Relaxed crystal structures

As2TeSe2 (P21/c), relaxed in r2SCAN+rVV10:
{"group": "P2_1/n", "cell": {"a": 12.308, "b": 10.362, "c": 4.362, "beta": 89.21}, "sites": [["As", "4e", 0.2676, 0.1994, 0.8897], ["As", "4e", 0.4982, 0.3212, 0.4042], ["Se", "4e", 0.406, 0.1244, 0.5326], ["Te", "4e", 0.3491, 0.4225, 0.0415], ["Se", "4e", 0.1269, 0.2973, 0.5741]]}

CdZn4Se5 (R3m), relaxed in r2SCAN+rVV10:
{"group": "R3m", "cell": {"a": 4.041, "c": 49.925}, "sites": [["Cd", "3a", 0, 0, 0], ["Zn", "3a", 0, 0, 0.4017], ["Zn", "3a", 0, 0, 0.7998], ["Zn", "3a", 0, 0, 0.1978], ["Zn", "3a", 0, 0, 0.5956], ["Se", "3a", 0, 0, 0.0526], ["Se", "3a", 0, 0, 0.4506], ["Se", "3a", 0, 0, 0.8486], ["Se", "3a", 0, 0, 0.2467], ["Se", "3a", 0, 0, 0.6444]]}
